Relaxed point defects in Hf2TiO6 (P42/mnm)

Each is one defect in a periodic cell, named by the atoms that it adds and removes. Nearby atoms may have rearranged, and its site needn't be the most stable one. Unless it was free, the lattice is the bulk crystal's, which may come from another functional.

One O vacancy (Hf16O47Ti8, charge +2), loosely relaxed in r2SCAN:
71
Lattice="-9.5122 0 0 0 -9.5122 0 -4.7561 -4.7561 9.3998" pbc="T T T"
O -3.351 -8.122 0
O -6.221 -6.226 0.002
O -1.44 -6.15 -0.001
Ti -4.757 -4.761 0.001
Ti -0.019 -4.773 -0.001
O -3.372 -3.376 -0.001
O -1.466 -1.471 0
O -6.146 -1.446 0.001
O -0.842 -8.571 1.437
O -8.569 -0.85 1.437
O -5.738 -8.605 1.489
O -8.602 -5.741 1.488
O -3.88 -5.691 1.51
O -5.687 -3.887 1.513
O -0.914 -3.86 1.5
O -3.855 -0.919 1.501
Hf -2.39 -7.14 1.569
Hf -7.137 -2.394 1.568
Hf -2.422 -2.421 1.588
Hf -6.975 -6.976 1.741
Hf -9.467 -9.471 3.115
Hf -4.774 -9.514 3.129
Hf -9.512 -4.777 3.132
O -10.969 -10.974 3.152
O -6.223 -10.997 3.195
O -3.297 -8.053 3.193
O -8.001 -8.007 3.186
O -10.994 -6.226 3.194
Hf -4.719 -4.723 3.159
O -8.049 -3.3 3.194
O -3.277 -3.282 3.204
O -6.169 -6.176 3.283
Ti -2.365 -2.369 4.634
O -8.532 -10.456 4.674
O -3.786 -10.489 4.684
O -10.454 -8.534 4.675
O -5.729 -8.546 4.716
Ti -2.383 -7.141 4.699
O -8.542 -5.733 4.711
O -3.775 -5.698 4.725
O -10.485 -3.79 4.689
O -5.696 -3.779 4.726
Ti -7.137 -2.386 4.699
Ti -7.117 -7.127 4.761
O -10.931 -10.931 6.12
O -6.237 -10.983 6.206
Hf -9.473 -9.477 6.236
O -3.292 -8.057 6.206
O -8.033 -8.035 6.194
O -10.979 -6.242 6.205
O -6.214 -6.219 6.245
O -8.053 -3.296 6.206
O -3.244 -3.247 6.21
Hf -4.754 -9.534 6.268
Hf -9.526 -4.763 6.265
Hf -4.712 -4.717 6.288
Hf -11.734 -11.739 7.67
Hf -7.146 -11.897 7.831
Hf -11.891 -7.15 7.831
Hf -7.176 -7.182 7.813
O -10.493 -13.363 7.912
O -13.356 -10.498 7.908
O -8.64 -10.445 7.886
O -10.441 -8.643 7.888
O -5.671 -8.616 7.899
O -8.611 -5.675 7.899
O -5.604 -13.327 7.962
O -13.321 -5.603 7.961
O -12.873 -8.11 9.399
Ti -4.95 -4.955 9.398
Ti -9.528 -4.773 9.396

One Ti vacancy (Hf16O48Ti7, charge -4), loosely relaxed in r2SCAN:
71
Lattice="-9.5122 0 0 0 -9.5122 0 -4.7561 -4.7561 9.3998" pbc="T T T"
Ti -4.755 -9.511 0
O -6.145 -6.144 0
O -1.414 -6.139 -0.001
Ti -4.755 -4.755 -0.001
Ti 0 -4.754 0
O -8.097 -3.37 -0.001
O -6.141 -1.414 -0.001
O -5.656 -8.604 1.511
Hf -7.166 -7.165 1.53
O -8.604 -5.654 1.509
O -3.853 -5.657 1.511
O -5.658 -3.853 1.513
O -0.908 -3.855 1.511
Hf -2.346 -2.345 1.53
O -3.856 -0.906 1.509
Hf -2.353 -7.157 1.573
Hf -7.158 -2.353 1.571
O -1.006 -8.506 1.712
O -8.505 -1.004 1.714
Hf -9.513 -9.509 3.011
Hf -4.756 -9.511 3.13
Hf -9.512 -4.754 3.13
O -10.993 -10.992 3.213
O -6.175 -11.002 3.213
O -8.032 -8.029 3.212
O -3.337 -8.019 3.213
O -11.003 -6.174 3.213
O -6.22 -6.221 3.219
Hf -4.756 -4.755 3.155
O -8.021 -3.335 3.213
O -3.291 -3.29 3.218
Ti -2.377 -11.888 4.699
O -8.531 -10.491 4.715
O -3.795 -10.471 4.698
O -5.716 -8.55 4.701
O -10.492 -8.531 4.716
Ti -7.134 -7.132 4.7
Ti -2.379 -7.132 4.699
O -8.551 -5.714 4.698
O -3.774 -5.735 4.683
O -10.472 -3.795 4.701
O -5.735 -3.775 4.684
Ti -7.134 -2.377 4.699
O -10.977 -10.976 6.181
O -6.245 -10.931 6.186
Hf -9.513 -9.509 6.243
O -3.264 -8.091 6.185
O -8.047 -8.045 6.18
O -10.931 -6.246 6.186
O -6.236 -6.235 6.186
O -8.092 -3.264 6.186
O -3.276 -3.273 6.187
Hf -4.755 -9.511 6.268
Hf -9.511 -4.754 6.269
Hf -4.756 -4.754 6.388
O -5.763 -13.263 7.686
O -13.263 -5.76 7.684
Hf -7.11 -11.912 7.827
Hf -11.914 -7.108 7.825
O -10.412 -13.359 7.89
Hf -11.921 -11.92 7.869
O -13.36 -10.41 7.888
O -8.61 -10.412 7.885
O -10.414 -8.609 7.887
O -5.663 -8.611 7.889
Hf -7.102 -7.101 7.869
O -8.612 -5.662 7.888
O -8.128 -12.852 9.399
O -12.749 -12.748 9.399
O -8.123 -8.122 9.399
O -6.274 -6.273 9.399

One interstitial O atom (Hf16O49Ti8, charge -2), loosely relaxed in r2SCAN:
73
Lattice="-9.5122 0 0 0 -9.5122 0 -4.7561 -4.7561 9.3998" pbc="T T T"
Ti -4.777 -9.468 0.009
O -3.316 -8.098 0.011
O -1.391 -6.174 0.015
Ti -0.01 -4.698 0.008
Ti -9.538 -9.456 0.094
O -6.182 -6.17 0.058
Ti -4.696 -4.807 0.08
O -3.316 -3.304 0.065
O -5.728 -8.582 1.467
O -3.783 -5.708 1.481
O -8.566 -5.525 1.517
O -5.636 -3.856 1.529
O -0.899 -3.759 1.468
Hf -2.26 -2.071 1.545
O -8.568 -0.933 1.487
O -3.96 -0.92 1.518
O -1.558 -9.482 1.575
O -9.51 -7.932 1.579
Hf -2.112 -7.374 1.571
Hf -7.416 -7.228 1.553
Hf -7.093 -2.396 1.561
Hf -9.506 -9.493 3.088
Hf -4.838 -9.417 3.122
O -6.222 -6.247 3.147
Hf -4.696 -4.799 3.114
Hf -9.582 -4.656 3.125
O -3.243 -3.269 3.148
O -6.239 -10.948 3.2
O -3.291 -8.008 3.184
O -10.992 -6.198 3.183
O -8.052 -3.253 3.202
O -10.814 -11.148 3.34
O -7.846 -8.197 3.342
O -3.788 -10.474 4.617
O -10.467 -8.533 4.63
O -8.527 -5.705 4.619
Ti -7.142 -11.866 4.697
O -8.519 -10.482 4.726
Ti -7.058 -7.075 4.675
Ti -2.389 -7.109 4.688
O -3.775 -5.715 4.743
O -5.689 -3.799 4.66
Ti -2.42 -2.43 4.666
O -5.63 -8.51 4.786
O -10.491 -3.856 4.782
O -6.174 -11.01 6.208
O -10.979 -10.931 6.166
O -3.234 -8.068 6.19
O -8.067 -8.022 6.163
O -10.933 -6.251 6.188
O -6.239 -6.186 6.22
O -7.989 -3.314 6.21
O -3.304 -3.251 6.218
Hf -4.666 -9.575 6.269
Hf -9.545 -9.461 6.26
Hf -9.427 -4.818 6.267
Hf -4.775 -4.716 6.328
Hf -11.777 -11.835 7.823
Hf -7.143 -11.849 7.847
Hf -7.172 -7.229 7.833
Hf -11.885 -7.105 7.828
O -10.323 -13.325 7.85
O -13.305 -10.41 7.929
O -8.593 -10.403 7.876
O -5.677 -8.678 7.85
O -10.406 -8.588 7.906
O -13.34 -5.658 7.867
O -8.597 -5.698 7.93
O -5.672 -13.327 7.967
O -12.709 -12.96 9.204
O -6.044 -6.286 9.202
O -12.846 -8.071 9.384
O -10.932 -6.154 9.391

One interstitial O atom (Hf16O49Ti8, charge -3, atomic moments summing to 0.9 μB), loosely relaxed in r2SCAN:
73
Lattice="-9.5122 0 0 0 -9.5122 0 -4.7561 -4.7561 9.3998" pbc="T T T"
Ti -4.783 -9.472 0.007
O -3.304 -8.112 0.011
O -1.377 -6.184 0.012
Ti -0.013 -4.7 0.006
Ti -0.042 -9.445 0.084
O -6.181 -6.167 0.061
Ti -4.687 -4.808 0.076
O -3.32 -3.307 0.062
O -5.728 -8.578 1.471
O -3.787 -5.704 1.473
O -8.557 -5.515 1.514
O -5.634 -3.856 1.518
O -0.909 -3.759 1.472
O -3.973 -0.931 1.515
Hf -2.07 -7.418 1.577
Hf -7.428 -7.23 1.566
Hf -7.102 -2.384 1.57
Hf -2.259 -2.061 1.563
O -8.542 -0.948 1.564
O -1.59 -9.486 1.657
O -9.514 -7.898 1.659
Hf -9.5 -9.501 3.083
Hf -4.837 -9.413 3.122
O -6.228 -6.238 3.145
Hf -4.696 -4.794 3.105
Hf -9.588 -4.654 3.122
O -3.251 -3.262 3.145
O -6.223 -10.953 3.207
O -3.295 -8.01 3.187
O -10.991 -6.194 3.187
O -8.047 -3.266 3.207
O -10.799 -11.172 3.357
O -7.827 -8.204 3.358
O -3.781 -10.47 4.618
O -10.474 -8.527 4.646
O -8.53 -5.708 4.618
O -5.695 -3.795 4.646
Ti -7.139 -11.865 4.699
O -8.518 -10.485 4.736
Ti -7.057 -7.07 4.675
Ti -2.383 -7.108 4.676
O -3.767 -5.723 4.708
Ti -2.42 -2.431 4.672
O -5.623 -8.505 4.782
O -10.495 -3.864 4.781
O -6.184 -10.989 6.2
O -10.976 -10.938 6.164
O -3.237 -8.073 6.183
O -8.062 -8.026 6.163
O -10.928 -6.25 6.183
O -6.234 -6.2 6.22
O -8.011 -3.305 6.2
O -3.289 -3.255 6.219
Hf -4.671 -9.571 6.263
Hf -9.54 -9.462 6.258
Hf -9.431 -4.817 6.262
Hf -4.765 -4.725 6.315
O -10.331 -13.326 7.85
O -5.694 -13.305 7.847
Hf -7.133 -11.864 7.84
Hf -11.777 -11.828 7.834
O -5.674 -8.669 7.85
Hf -7.175 -7.226 7.837
Hf -11.89 -7.108 7.814
O -13.323 -5.677 7.805
O -13.303 -10.404 7.924
O -8.597 -10.404 7.874
O -10.409 -8.591 7.898
O -8.597 -5.698 7.924
O -12.721 -12.933 9.221
O -6.067 -6.278 9.219
O -12.852 -8.061 9.384
O -10.939 -6.148 9.385

One interstitial Hf atom (Hf17O48Ti8, charge +3, atomic moments summing to 0.9 μB), loosely relaxed in r2SCAN:
73
Lattice="-9.5122 0 0 0 -9.5122 0 -4.7561 -4.7561 9.3998" pbc="T T T"
Hf -7.136 -9.506 0.025
Ti -0.354 -9.453 0.006
O -3.303 -8.066 0.007
O -8.18 -7.821 0.014
O -6.066 -6.182 0.002
O -1.356 -6.213 0.012
Ti -4.659 -4.755 0.007
Ti -0.096 -4.757 0.005
O -8.2 -3.329 0.002
O -3.399 -3.297 0.012
O -6.094 -1.687 0.014
O -1.451 -1.446 0.006
Ti -4.4 -0.058 0.007
O -5.83 -8.679 1.43
O -8.433 -0.835 1.431
O -3.78 -5.63 1.515
O -8.559 -5.518 1.541
O -5.71 -3.996 1.542
O -0.973 -3.881 1.516
O -0.973 -8.642 1.57
Hf -2.383 -7.112 1.62
Hf -7.092 -6.852 1.64
Hf -7.178 -2.664 1.642
Hf -2.37 -2.399 1.62
O -3.781 -0.871 1.569
Hf -9.425 -9.505 3.145
Hf -4.84 -9.517 3.144
O -6.227 -11.074 3.154
O -10.909 -11.006 3.197
O -8.04 -7.951 3.152
O -3.357 -8.018 3.196
O -10.965 -6.267 3.216
Hf -9.589 -4.756 3.18
Hf -4.678 -4.756 3.179
O -3.304 -3.245 3.215
O -6.166 -6.194 3.286
O -8.102 -3.32 3.289
Ti -2.401 -11.84 4.696
O -3.823 -10.46 4.677
O -8.469 -10.448 4.683
O -10.444 -8.564 4.679
O -5.795 -8.574 4.683
Ti -11.867 -7.184 4.697
Ti -7.16 -7.085 4.72
O -8.58 -5.704 4.744
O -3.717 -5.696 4.728
O -10.553 -3.818 4.73
O -5.686 -3.808 4.746
Ti -7.104 -2.425 4.717
O -10.922 -10.954 6.139
O -3.346 -8.071 6.137
O -6.209 -11.019 6.2
Hf -9.435 -9.519 6.238
Hf -4.834 -9.505 6.238
O -8.058 -8.006 6.198
O -6.151 -6.254 6.225
O -8.117 -3.257 6.225
O -10.986 -6.307 6.26
Hf -9.598 -4.754 6.275
Hf -4.668 -4.758 6.274
O -3.281 -3.204 6.259
O -5.728 -13.395 7.846
Hf -7.138 -11.867 7.796
Hf -11.861 -11.623 7.778
Hf -11.919 -7.404 7.773
Hf -7.133 -7.158 7.794
O -8.54 -5.629 7.845
O -8.533 -10.383 7.903
O -13.325 -10.284 7.874
O -10.453 -8.738 7.875
O -5.736 -8.641 7.905
O -10.592 -13.444 7.998
O -13.189 -5.579 7.999

O in place of one Hf atom (Hf15O49Ti8, charge -2), loosely relaxed in r2SCAN:
72
Lattice="-9.5122 0 0 0 -9.5122 0 -4.7561 -4.7561 9.3998" pbc="T T T"
O -6.206 -6.204 0.037
O -3.348 -3.376 0.021
Ti -9.53 -9.549 0.116
O -1.022 -8.55 1.201
O -8.547 -0.929 1.343
O -5.732 -8.65 1.521
Hf -7.203 -7.188 1.51
O -8.633 -5.697 1.497
O -3.884 -5.702 1.484
O -5.693 -3.858 1.47
O -0.885 -3.828 1.506
O -3.84 -0.899 1.494
Hf -2.364 -7.16 1.563
Hf -7.187 -2.316 1.556
Hf -2.338 -2.343 1.602
Hf -4.756 -9.516 3.128
Hf -9.501 -4.75 3.129
Hf -4.816 -4.741 3.083
O -11.051 -11.034 3.235
O -6.198 -11.007 3.192
O -3.266 -8.062 3.201
O -6.271 -6.313 3.174
O -11.008 -6.184 3.171
O -8.026 -3.317 3.175
O -3.32 -3.342 3.161
O -8.225 -7.952 3.332
O -9.515 -8.678 3.502
Ti -11.844 -11.844 4.614
O -3.816 -10.496 4.68
O -5.712 -8.55 4.702
O -10.238 -8.282 4.7
Ti -2.46 -7.014 4.677
O -8.533 -5.697 4.716
O -3.818 -5.744 4.668
O -5.721 -3.865 4.685
O -10.463 -3.803 4.705
Ti -7.145 -2.379 4.683
Ti -7.086 -7.074 4.783
O -8.405 -10.66 4.94
O -3.197 -8.114 6.129
O -6.125 -11.043 6.241
O -10.999 -10.935 6.172
Hf -9.444 -9.584 6.203
O -8.001 -8.071 6.202
O -10.999 -6.212 6.187
O -6.233 -6.23 6.227
O -3.284 -3.306 6.222
Hf -4.744 -9.548 6.262
Hf -9.507 -4.75 6.276
Hf -4.743 -4.7 6.317
O -8 -3.385 6.252
Hf -11.89 -11.894 7.796
Hf -7.11 -11.929 7.817
Hf -11.9 -7.155 7.818
O -13.356 -5.745 7.81
O -10.422 -13.352 7.889
O -5.685 -13.37 7.856
O -13.338 -10.412 7.897
O -8.606 -10.44 7.884
O -10.4 -8.637 7.87
O -5.646 -8.597 7.871
Hf -7.155 -7.171 7.871
O -8.623 -5.7 7.903
O -12.851 -12.854 9.338
O -8.177 -12.844 9.383
O -6.193 -10.865 9.382
Ti -9.519 -9.514 9.382
Ti -4.769 -9.515 9.392
O -12.841 -8.14 9.385
O -10.894 -6.2 9.359
O -6.19 -6.223 9.376
Ti -9.511 -4.759 9.393

O in place of one Hf atom (Hf15O49Ti8, charge -4), loosely relaxed in r2SCAN:
72
Lattice="-9.5122 0 0 0 -9.5122 0 -4.7561 -4.7561 9.3998" pbc="T T T"
O -3.385 -8.088 0.001
O -6.148 -6.148 0.003
Ti -0.005 -4.781 0.003
O -8.082 -3.386 0
O -3.303 -3.302 0.028
Ti -4.772 -0.012 0.007
Ti -9.465 -9.466 0.133
O -0.928 -8.497 1.297
O -8.504 -0.933 1.302
O -5.68 -8.614 1.513
O -8.613 -5.682 1.505
O -3.812 -5.643 1.479
O -0.917 -3.894 1.462
O -5.644 -3.814 1.477
O -3.898 -0.924 1.457
Hf -7.152 -7.154 1.571
Hf -2.35 -7.162 1.583
Hf -7.164 -2.351 1.582
Hf -2.296 -2.309 1.571
Hf -4.75 -9.534 3.139
Hf -9.533 -4.752 3.142
Hf -4.732 -4.729 3.13
O -6.209 -10.985 3.183
O -1.969 -10.436 3.185
O -7.968 -7.965 3.224
O -3.308 -8.049 3.181
O -10.981 -6.215 3.183
O -6.188 -6.185 3.153
O -8.045 -3.31 3.183
O -3.257 -3.248 3.172
O -10.453 -1.966 3.239
Ti -11.842 -11.815 4.64
Ti -7.174 -7.168 4.603
Ti -7.176 -11.844 4.707
O -5.715 -8.552 4.684
Ti -11.841 -7.178 4.712
O -8.55 -5.715 4.687
O -3.782 -5.679 4.675
O -10.487 -3.885 4.745
O -5.678 -3.783 4.682
O -3.881 -10.486 4.756
O -8.399 -10.561 4.881
O -10.561 -8.405 4.883
O -10.946 -10.945 6.151
Hf -9.468 -9.471 6.154
O -8.011 -8.015 6.208
O -3.352 -8.014 6.221
O -6.187 -6.193 6.233
O -8.015 -3.35 6.222
O -3.242 -3.244 6.176
O -6.189 -10.994 6.254
Hf -4.791 -9.497 6.281
O -10.997 -6.189 6.251
Hf -9.509 -4.777 6.278
Hf -4.73 -4.734 6.274
O -5.658 -13.322 7.85
Hf -11.854 -11.854 7.799
Hf -7.123 -11.926 7.829
Hf -11.926 -7.127 7.83
Hf -7.087 -7.084 7.813
O -13.32 -5.659 7.85
O -10.403 -13.33 7.879
O -13.332 -10.403 7.875
O -8.592 -10.401 7.881
O -10.399 -8.59 7.881
O -5.67 -8.589 7.919
O -8.593 -5.669 7.914
O -12.801 -12.802 9.341
O -6.17 -10.895 9.369
Ti -9.473 -9.474 9.365
O -10.897 -6.171 9.37
O -6.158 -6.153 9.393

O in place of one Hf atom (Hf15O49Ti8, charge -6), loosely relaxed in r2SCAN:
72
Lattice="-9.5122 0 0 0 -9.5122 0 -4.7561 -4.7561 9.3998" pbc="T T T"
Ti -9.512 -9.509 0.139
O -0.971 -8.539 1.309
O -8.546 -0.964 1.313
O -5.666 -8.604 1.477
Hf -2.347 -7.16 1.521
Hf -7.143 -7.134 1.526
O -8.607 -5.661 1.471
O -3.831 -5.678 1.469
O -5.684 -3.825 1.471
O -0.908 -3.844 1.476
Hf -2.368 -2.365 1.526
Hf -7.172 -2.343 1.52
O -3.849 -0.901 1.476
O -11.09 -11.09 3.15
Hf -4.76 -9.509 3.105
O -3.335 -8.016 3.146
O -7.93 -7.927 3.143
O -6.196 -6.19 3.149
Hf -9.514 -4.754 3.096
Hf -4.756 -4.749 3.055
O -3.317 -3.308 3.146
O -6.187 -11.001 3.152
O -11.003 -6.183 3.151
O -8.02 -3.328 3.154
O -9.487 -9.515 4.101
Ti -11.821 -11.818 4.588
Ti -7.206 -7.202 4.582
O -3.76 -10.407 4.664
O -5.755 -8.609 4.667
Ti -2.487 -7.026 4.662
O -8.613 -5.751 4.66
O -3.854 -5.652 4.674
O -5.656 -3.852 4.68
O -10.411 -3.76 4.664
Ti -7.024 -2.487 4.665
O -8.135 -10.915 5.385
O -10.909 -8.148 5.35
Hf -9.511 -9.51 5.899
O -10.996 -10.997 6.163
Hf -4.754 -9.508 6.247
O -8.028 -8.022 6.164
O -6.218 -6.217 6.217
Hf -9.512 -4.757 6.243
O -3.292 -3.294 6.216
O -5.9 -11.158 6.282
O -3.618 -7.85 6.283
O -11.159 -5.911 6.28
Hf -4.755 -4.756 6.339
O -7.854 -3.623 6.287
Hf -7.133 -11.886 7.707
Hf -11.897 -7.135 7.716
Hf -11.893 -11.885 7.764
Hf -7.134 -7.133 7.768
O -10.36 -13.287 7.883
O -5.672 -13.346 7.904
O -13.286 -10.353 7.884
O -8.584 -10.433 7.931
O -5.739 -8.662 7.886
O -10.438 -8.578 7.926
O -13.347 -5.666 7.907
O -8.67 -5.736 7.886
Ti -9.513 -9.506 9.262
O -6.204 -6.197 9.35
O -8.122 -12.871 9.356
O -12.82 -12.816 9.352
O -10.918 -10.917 9.367
O -6.15 -10.902 9.358
Ti -4.762 -9.511 9.357
O -12.875 -8.115 9.36
O -8.105 -8.099 9.371
O -10.909 -6.148 9.36
Ti -9.513 -4.751 9.359

O in place of one Hf atom (Hf15O49Ti8, charge -1, atomic moments summing to 0.9 μB), loosely relaxed in r2SCAN:
72
Lattice="-9.5122 0 0 0 -9.5122 0 -4.7561 -4.7561 9.3998" pbc="T T T"
O -3.347 -3.367 0.032
Ti -9.512 -9.531 0.142
O -0.995 -8.532 1.288
O -8.568 -0.924 1.375
O -5.725 -8.638 1.516
Hf -7.124 -7.12 1.461
O -8.627 -5.702 1.506
O -3.906 -5.693 1.492
O -5.708 -3.863 1.475
O -0.886 -3.829 1.503
O -3.845 -0.901 1.496
Hf -2.386 -7.149 1.561
Hf -7.202 -2.32 1.569
Hf -2.324 -2.323 1.621
Hf -4.768 -9.521 3.127
Hf -9.509 -4.742 3.128
Hf -4.828 -4.714 3.098
O -11.036 -11.024 3.246
O -6.204 -11.007 3.187
O -3.287 -8.051 3.208
O -6.298 -6.315 3.192
O -11.01 -6.196 3.186
O -8.035 -3.316 3.183
O -3.318 -3.334 3.164
O -8.273 -8.055 3.303
O -9.457 -8.751 3.407
O -10.157 -8.416 4.533
Ti -11.844 -11.842 4.614
Ti -7.157 -11.879 4.692
O -3.821 -10.493 4.678
O -5.747 -8.554 4.702
Ti -2.511 -6.988 4.665
O -8.532 -5.727 4.698
O -3.841 -5.739 4.682
O -5.725 -3.861 4.697
O -10.466 -3.811 4.712
Ti -7.071 -7.052 4.836
O -8.413 -10.611 4.898
O -3.204 -8.116 6.12
O -10.967 -6.262 6.149
O -6.138 -11.046 6.237
O -10.991 -10.929 6.172
O -8.025 -8.049 6.214
O -6.225 -6.222 6.24
O -8.009 -3.374 6.24
O -3.29 -3.303 6.207
Hf -9.418 -9.615 6.261
Hf -4.748 -9.552 6.26
Hf -9.506 -4.764 6.27
Hf -4.752 -4.676 6.337
Hf -11.899 -11.907 7.768
Hf -7.11 -11.936 7.826
Hf -11.898 -7.154 7.802
O -13.342 -5.722 7.827
O -10.429 -13.367 7.876
O -5.677 -13.361 7.888
O -13.349 -10.422 7.893
O -8.589 -10.44 7.893
O -10.39 -8.623 7.875
O -5.652 -8.599 7.875
Hf -7.153 -7.17 7.892
O -8.618 -5.697 7.906
O -12.833 -12.842 9.357
O -8.162 -12.849 9.386
O -10.947 -10.947 9.389
O -6.201 -10.873 9.387
Ti -9.508 -9.477 9.396
Ti -4.766 -9.517 9.391
O -12.846 -8.134 9.375
O -10.906 -6.198 9.366
O -6.188 -6.203 9.386
Ti -9.519 -4.776 9.392

O in place of one Hf atom (Hf15O49Ti8, charge -3, atomic moments summing to 0.9 μB), loosely relaxed in r2SCAN:
72
Lattice="-9.5122 0 0 0 -9.5122 0 -4.7561 -4.7561 9.3998" pbc="T T T"
Ti -9.512 -9.5 0.16
O -0.991 -8.543 1.311
O -5.686 -3.825 1.431
O -8.571 -0.951 1.365
O -5.663 -8.63 1.482
O -8.612 -5.692 1.488
O -3.847 -5.651 1.473
O -0.88 -3.844 1.491
Hf -7.196 -2.324 1.547
O -3.812 -0.891 1.491
Hf -7.137 -7.159 1.553
Hf -2.368 -7.154 1.563
Hf -2.319 -2.336 1.563
Hf -4.812 -4.677 3.044
Hf -4.755 -9.521 3.119
Hf -9.498 -4.764 3.118
O -11.019 -11.071 3.222
O -6.178 -11.011 3.16
O -7.898 -7.998 3.201
O -3.342 -7.996 3.194
O -11.004 -6.213 3.211
O -6.178 -6.197 3.155
O -8.009 -3.342 3.16
O -3.294 -3.309 3.151
O -9.919 -8.938 4.042
Ti -7.139 -7.187 4.602
Ti -11.827 -2.352 4.612
O -3.771 -10.457 4.671
O -5.702 -8.583 4.705
Ti -2.58 -6.934 4.671
O -8.555 -5.742 4.665
O -3.846 -5.65 4.67
O -10.443 -3.816 4.696
O -5.688 -3.817 4.685
Ti -7.099 -2.41 4.656
O -8.344 -10.72 4.97
O -10.8 -8.517 4.963
O -6.091 -11.058 6.24
O -10.958 -10.992 6.175
Hf -9.432 -9.587 6.165
O -8.068 -8.044 6.159
O -3.358 -7.981 6.185
O -11.007 -6.201 6.161
O -6.201 -6.223 6.224
O -7.955 -3.436 6.247
O -3.294 -3.301 6.217
Hf -4.732 -9.547 6.257
Hf -9.472 -4.783 6.252
Hf -4.804 -4.705 6.343
Hf -11.88 -11.916 7.788
Hf -7.113 -11.911 7.794
Hf -11.901 -7.122 7.799
Hf -7.115 -7.147 7.79
O -13.32 -5.675 7.843
O -10.403 -13.374 7.87
O -5.676 -13.337 7.907
O -13.316 -10.41 7.894
O -8.581 -10.426 7.854
O -10.405 -8.615 7.852
O -5.67 -8.632 7.876
O -8.614 -5.708 7.893
Ti -9.507 -9.492 9.332
O -12.821 -12.839 9.37
O -8.141 -12.841 9.377
O -10.898 -10.937 9.372
O -6.178 -10.888 9.386
Ti -4.757 -9.527 9.381
O -12.85 -8.123 9.363
O -8.084 -8.108 9.39
O -10.898 -6.178 9.372
O -6.174 -6.199 9.352
Ti -9.503 -4.763 9.38

O in place of one Hf atom (Hf15O49Ti8, charge -5, atomic moments summing to 0.9 μB), loosely relaxed in r2SCAN:
72
Lattice="-9.5122 0 0 0 -9.5122 0 -4.7561 -4.7561 9.3998" pbc="T T T"
Ti -9.513 -9.509 0.156
O -0.974 -8.538 1.322
O -8.542 -0.97 1.321
O -5.673 -8.606 1.483
Hf -2.353 -7.159 1.536
Hf -7.143 -7.135 1.532
O -8.611 -5.665 1.48
O -3.838 -5.673 1.452
O -5.676 -3.834 1.457
O -0.903 -3.837 1.483
Hf -2.371 -2.363 1.533
Hf -7.164 -2.348 1.534
O -3.844 -0.899 1.481
Hf -4.759 -9.507 3.105
Hf -9.515 -4.752 3.105
Hf -4.754 -4.755 3.067
O -3.318 -3.315 3.148
O -11.1 -11.089 3.168
O -6.177 -11.007 3.157
O -3.342 -8.008 3.155
O -7.934 -7.921 3.164
O -11.012 -6.171 3.155
O -6.195 -6.192 3.151
O -8.014 -3.335 3.157
O -9.484 -9.533 4.087
Ti -2.327 -11.833 4.594
Ti -7.192 -7.186 4.593
O -3.778 -10.426 4.673
O -5.738 -8.592 4.677
Ti -2.451 -7.058 4.657
O -8.596 -5.732 4.672
O -3.839 -5.669 4.681
O -10.43 -3.773 4.677
O -5.671 -3.838 4.68
Ti -7.055 -2.454 4.651
O -10.799 -8.233 5.139
O -8.222 -10.808 5.168
Hf -9.512 -9.512 6.027
O -10.996 -10.991 6.171
O -8.034 -8.027 6.171
O -6.216 -6.213 6.219
O -3.297 -3.294 6.219
O -6.007 -11.1 6.27
Hf -4.756 -9.509 6.254
O -3.497 -7.92 6.267
O -11.098 -6.017 6.265
Hf -9.512 -4.754 6.254
Hf -4.758 -4.753 6.319
O -7.919 -3.506 6.271
Hf -11.901 -11.896 7.779
Hf -7.115 -11.907 7.759
Hf -11.911 -7.111 7.766
Hf -7.127 -7.121 7.778
O -10.387 -13.314 7.891
O -5.672 -13.347 7.897
O -13.317 -10.38 7.891
O -8.593 -10.427 7.878
O -10.432 -8.587 7.874
O -5.709 -8.635 7.891
O -13.351 -5.669 7.894
O -8.643 -5.706 7.892
Ti -9.513 -9.507 9.281
O -8.132 -12.858 9.373
O -12.828 -12.823 9.363
O -10.918 -10.913 9.364
O -6.164 -10.891 9.375
Ti -4.761 -9.51 9.369
O -12.861 -8.127 9.374
O -8.107 -8.103 9.366
O -10.896 -6.162 9.376
O -6.199 -6.194 9.361
Ti -9.514 -4.751 9.369

O in place of one Ti atom (Hf16O49Ti7, charge -2), loosely relaxed in r2SCAN:
72
Lattice="-9.5122 0 0 0 -9.5122 0 -4.7561 -4.7561 9.3998" pbc="T T T"
O -3.366 -8.082 0.018
Ti -4.82 -4.751 0.037
O -3.284 -3.312 0.008
O -6.141 -1.406 0.006
O -5.67 -8.607 1.489
Hf -7.204 -7.184 1.513
O -8.619 -5.648 1.511
O -3.83 -5.628 1.487
O -5.653 -3.846 1.496
O -0.887 -3.791 1.472
O -3.818 -0.881 1.498
Hf -2.337 -7.14 1.582
Hf -2.384 -2.355 1.582
Hf -7.172 -2.333 1.57
O -8.585 -1.047 1.661
O -10.438 -8.39 1.882
Hf -9.446 -9.539 3.049
Hf -4.766 -9.485 3.12
Hf -4.725 -4.765 3.128
Hf -9.535 -4.723 3.116
O -10.982 -10.987 3.22
O -6.182 -10.999 3.208
O -7.968 -8.072 3.209
O -3.341 -8.004 3.213
O -6.208 -6.219 3.179
O -11.041 -6.115 3.235
O -8.005 -3.33 3.229
O -3.277 -3.271 3.151
Ti -7.093 -7.085 4.636
Ti -11.873 -11.852 4.709
O -3.786 -10.475 4.672
O -5.712 -8.567 4.717
O -10.484 -8.546 4.717
Ti -11.828 -7.191 4.685
O -8.54 -5.715 4.657
O -3.795 -5.731 4.682
O -10.48 -3.774 4.715
O -5.708 -3.802 4.682
Ti -7.095 -2.417 4.696
O -8.495 -10.502 4.763
O -8.082 -8.047 6.139
O -10.995 -10.97 6.173
Hf -9.523 -9.527 6.243
O -3.242 -8.101 6.185
O -10.917 -6.255 6.166
O -6.229 -6.273 6.165
O -8.039 -3.302 6.194
O -3.333 -3.253 6.2
O -6.144 -11.059 6.258
Hf -4.735 -9.524 6.26
Hf -9.496 -4.772 6.251
Hf -4.677 -4.845 6.281
Hf -7.215 -7.224 7.738
O -13.23 -5.738 7.66
Hf -7.21 -11.846 7.844
Hf -11.89 -7.111 7.809
O -5.984 -4.134 7.834
O -10.391 -13.348 7.87
Hf -11.92 -11.937 7.854
O -13.325 -10.387 7.895
O -8.597 -10.416 7.874
O -10.363 -8.588 7.9
O -5.679 -8.611 7.878
O -8.624 -5.689 7.877
O -5.708 -4.721 9.143
O -6.25 -6.09 9.237
O -12.787 -12.743 9.368
O -6.144 -10.953 9.362
O -10.89 -10.893 9.397
Ti -14.226 -9.502 9.38
O -12.835 -8.129 9.381
Ti -9.524 -4.76 9.388
